Relaxed point defects in V3N2 (R-3c)

Each is one defect in a periodic cell, named by the atoms that it adds and removes. Nearby atoms may have rearranged, and its site needn't be the most stable one. Unless it was free, the lattice is the bulk crystal's, which may come from another functional.

One interstitial S atom (N32SV48, net moment 0.9 μB), relaxed in r2SCAN with the lattice free:
81
Lattice="9.7486 0.0077 0.0031 14.6163 -8.4454 0.0056 -24.3635 14.0768 -9.6163" pbc="T T T"
N -9.738 8.406 -9.519
N -4.881 8.428 -9.518
N -17.065 12.621 -9.513
N -12.177 12.639 -9.466
V -1.637 5.638 -8.482
V -4.02 7 -8.489
V -11.411 8.405 -8.494
V -13.833 9.865 -8.451
V -4.096 4.132 -8.441
V 0.772 4.143 -8.429
V -6.523 5.652 -8.422
V -8.871 7.014 -8.449
V -6.526 8.358 -8.438
V -8.959 9.866 -8.448
V -16.192 11.211 -8.442
V -11.323 11.203 -8.429
N -9.733 5.629 -7.371
N -4.896 5.606 -7.362
N -7.295 9.778 -7.373
N -12.167 7.057 -7.283
N -12.189 9.814 -7.335
N 0.02 2.734 -7.13
N 4.814 2.782 -7.133
N -7.31 6.999 -7.123
V -3.346 2.48 -6.114
V -0.557 4.253 -6.105
V -3.385 5.849 -6.135
V -10.57 6.958 -6.056
V -12.932 8.448 -6.056
V -0.853 1.335 -6.007
V 3.999 1.367 -6.006
V 1.656 2.729 -5.995
V -5.662 4.252 -5.996
V -8.146 5.593 -6.005
V -5.683 6.981 -6.013
V -8.115 8.407 -6.008
S -2.462 4.144 -5.072
N 4.856 -0.047 -4.922
N 9.756 -0.039 -4.918
N 2.443 4.184 -4.916
N -2.427 7.027 -4.807
N 7.295 1.316 -4.696
N 2.43 1.364 -4.684
N -4.897 5.619 -4.683
N 0.028 5.608 -4.687
V 8.084 -2.891 -3.609
V 5.669 -1.399 -3.607
V 10.587 -1.386 -3.554
V 3.283 -0.079 -3.565
V 8.191 -0.054 -3.617
V 0.78 1.327 -3.606
V 5.633 1.311 -3.598
V 3.215 2.814 -3.612
V 0.86 4.185 -3.597
V 12.999 -2.806 -3.495
V -1.683 2.699 -3.504
V -4.097 4.249 -3.486
N 7.309 -1.446 -2.526
N 0.011 2.772 -2.521
N 4.847 2.763 -2.516
N 12.18 -1.417 -2.362
N 17.05 -4.254 -2.294
N 12.185 -4.241 -2.267
N 4.857 -0.041 -2.29
N 9.749 -0.046 -2.289
V 11.309 -5.674 -1.224
V 16.187 -5.663 -1.22
V 8.936 -4.299 -1.213
V 13.847 -4.303 -1.194
V 6.53 -2.814 -1.219
V 11.387 -2.814 -1.158
V 4.033 -1.434 -1.158
V 8.866 -1.444 -1.197
V 1.631 -0.074 -1.162
V 6.508 -0.097 -1.222
V -0.778 1.396 -1.218
V 4.083 1.432 -1.2
N 21.921 -7.08 -0.174
N 17.056 -7.06 -0.125
N 14.632 -2.859 -0.123
N 9.725 -2.847 -0.125
